Relaxed surfaces of Y2TeSe2 (Pnma)

Miller indices refer to the conventional cell with roughly a = 11.4 Å, b = 4.1 Å, c = 11.2 Å. A slab's termination, or an adsorbate's site, needn't be the most stable one. Unless it was free, the lattice is the bulk crystal's, which may come from another functional.

A (100) slab (8 Se, 4 Te and 8 Y atoms), relaxed in r2SCAN+rVV10 with the first 6 atoms held:
20
Lattice="4.1266 0 0 0 11.3449 0 0 0 26.0645" pbc="T T F"
Se 3.095 5.032 11.525
Y 3.095 0.114 12.52
Se 1.032 2.18 12.778
Se 3.095 7.852 13.287
Y 1.032 5.786 13.544
Se 1.032 10.704 14.539
Se 3.095 9.244 7.471
Y 1.032 10.869 8.191
Se 1.032 6.012 8.687
Te 3.095 1.752 8.944
Y 3.095 7.462 9.822
Y 1.032 3.622 10.235
Te 1.032 9.753 10.884
Te 3.095 4.08 15.18
Y 3.095 9.294 15.83
Y 1.032 1.79 16.243
Te 1.032 7.424 17.121
Se 3.095 0.34 17.378
Y 3.095 5.196 17.874
Se 1.032 3.571 18.593

A (101) slab (16 Se, 8 Te and 16 Y atoms), relaxed in r2SCAN+rVV10:
40
Lattice="4.1266 0 0 0 15.9941 0 0 0 30.7297" pbc="T T F"
Se 1.032 12.922 7.789
Te 3.095 9.205 7.893
Te 1.032 0.848 8.484
Y 3.095 14.433 9.098
Y 3.095 6.834 9.581
Y 1.032 10.735 9.595
Se 1.032 4.661 9.699
Y 3.095 2.465 10.012
Se 1.032 13.481 11.003
Se 1.032 7.879 11.123
Se 3.095 10.728 11.738
Se 3.095 0.349 11.928
Se 3.095 3.595 12.681
Y 1.032 5.563 12.873
Y 3.095 13.376 12.917
Y 1.032 1.58 13.625
Y 1.032 9.751 13.633
Te 3.095 7.404 14.098
Te 1.032 14.686 14.779
Se 3.095 11.404 15.011
Se 1.032 4.791 15.719
Te 3.095 1.509 15.95
Te 1.032 8.79 16.632
Y 3.095 6.443 17.097
Y 3.095 14.614 17.105
Y 1.032 2.818 17.813
Y 3.095 10.631 17.857
Se 1.032 12.6 18.048
Se 1.032 15.846 18.802
Se 1.032 5.466 18.991
Se 3.095 8.316 19.607
Se 3.095 2.714 19.727
Y 1.032 13.729 20.717
Se 3.095 11.533 21.031
Y 3.095 5.459 21.135
Y 1.032 9.36 21.149
Y 1.032 1.761 21.631
Te 3.095 15.347 22.245
Te 1.032 6.989 22.837
Se 3.095 3.272 22.94

A (013) slab (32 Se, 16 Te and 32 Y atoms), relaxed in r2SCAN+rVV10:
80
Lattice="11.2741 0 0 0 16.7918 0 0 0 24.8901" pbc="T T F"
Se 3.42 0.263 6.931
Se 2.217 8.659 6.931
Te 0.369 4.859 7.701
Te 5.268 13.255 7.701
Y 11.071 7.911 7.797
Y 5.84 16.307 7.797
Y 2.196 2.424 7.899
Y 3.441 10.82 7.899
Se 6.98 2.088 7.979
Se 9.931 10.484 7.979
Se 4.15 4.541 8.427
Se 1.487 12.937 8.427
Te 10.778 1.148 8.459
Te 6.133 9.544 8.459
Se 8.614 6.582 8.686
Se 8.297 14.978 8.686
Y 5.833 6.595 9.031
Y 11.078 14.991 9.031
Y 9.029 3.66 9.109
Y 7.882 12.056 9.109
Y 5.448 2.563 10.253
Y 0.189 10.959 10.253
Y 2.217 5.27 10.457
Y 3.42 13.666 10.457
Se 2.561 2.395 10.64
Se 3.076 10.791 10.64
Te 0.53 7.888 10.672
Te 5.107 16.284 10.672
Se 6.957 4.875 10.961
Se 9.954 13.271 10.961
Se 4.289 7.287 11.276
Se 1.349 15.683 11.276
Y 11.136 1.343 11.541
Se 8.234 1.452 11.474
Te 10.753 4.364 11.525
Y 5.775 9.739 11.541
Se 8.677 9.848 11.474
Te 6.159 12.76 11.525
Y 8.984 6.917 11.613
Y 7.928 15.313 11.613
Y 5.499 5.473 13.349
Y 2.29 8.294 13.277
Y 0.138 13.868 13.349
Y 3.347 16.69 13.277
Te 5.115 2.452 13.365
Se 2.597 5.364 13.416
Te 0.522 10.848 13.365
Se 3.04 13.76 13.416
Se 6.986 7.925 13.614
Se 9.926 16.321 13.614
Se 1.32 1.941 13.929
Se 4.317 10.337 13.929
Te 10.744 7.324 14.218
Te 6.167 15.72 14.218
Se 8.198 4.421 14.25
Se 8.713 12.816 14.25
Y 7.854 1.545 14.434
Y 9.057 9.941 14.434
Y 11.085 4.253 14.637
Y 5.826 12.649 14.637
Y 3.392 3.156 15.781
Y 2.245 11.551 15.781
Y 0.196 0.221 15.859
Y 5.441 8.617 15.859
Se 2.977 0.234 16.204
Se 2.66 8.63 16.204
Te 5.141 5.667 16.431
Te 0.496 14.063 16.431
Se 9.787 2.275 16.463
Se 7.124 10.671 16.463
Se 1.343 4.728 16.911
Se 4.294 13.124 16.911
Y 7.833 4.392 16.991
Y 9.078 12.788 16.991
Y 0.203 7.301 17.093
Y 5.434 15.697 17.093
Te 6.006 1.957 17.189
Te 10.905 10.353 17.189
Se 9.057 6.553 17.959
Se 7.854 14.949 17.959

A (301) slab (24 Se, 12 Te and 24 Y atoms), relaxed in r2SCAN+rVV10 with the first 22 atoms held:
60
Lattice="4.1266 0 0 0 35.8533 0 0 0 26.1057" pbc="T T F"
Te 3.095 8.754 11.217
Te 1.032 5.695 11.321
Se 1.032 30.34 11.606
Se 3.095 16.731 11.717
Se 1.032 13.63 12.009
Te 1.032 26.347 12.224
Y 1.032 10.719 12.285
Y 3.095 28.561 12.541
Y 1.032 18.611 12.611
Y 1.032 0.9 12.683
Se 1.032 22.276 13.017
Se 3.095 2.942 13.088
Y 3.095 24.317 13.423
Y 3.095 6.607 13.494
Y 1.032 32.51 13.565
Y 3.095 14.499 13.821
Te 3.095 34.724 13.882
Se 3.095 11.588 14.096
Se 1.032 8.487 14.388
Se 3.095 30.731 14.499
Te 3.095 19.523 14.785
Te 1.032 16.464 14.888
Te 3.095 33.741 7.672
Se 3.095 6.329 8.03
Se 1.032 2.65 8.205
Se 1.032 19.537 8.168
Te 1.032 15.477 8.406
Y 1.032 35.747 8.87
Y 1.032 7.791 9.146
Y 3.095 17.82 9.063
Y 1.032 26.279 9.317
Te 3.095 23.933 9.409
Se 3.095 28.143 9.378
Se 1.032 11.476 9.452
Y 3.095 3.895 9.653
Y 3.095 13.567 9.837
Y 3.095 31.955 10.026
Y 1.032 21.598 10.11
Se 3.095 0.823 10.595
Se 1.032 33.623 10.975
Se 3.095 19.997 11.064
Se 1.032 5.221 15.042
Se 3.095 27.448 15.13
Se 1.032 24.395 15.511
Y 3.095 3.619 15.996
Y 1.032 29.116 16.08
Y 1.032 11.651 16.269
Y 1.032 21.323 16.452
Te 1.032 1.285 16.697
Se 3.095 13.742 16.654
Se 1.032 32.928 16.727
Y 3.095 34.792 16.789
Y 1.032 7.397 17.043
Y 3.095 17.427 16.959
Y 3.095 25.324 17.235
Te 3.095 9.74 17.7
Se 3.095 5.681 17.937
Se 3.095 22.567 17.9
Se 1.032 18.889 18.076
Te 1.032 27.33 18.434
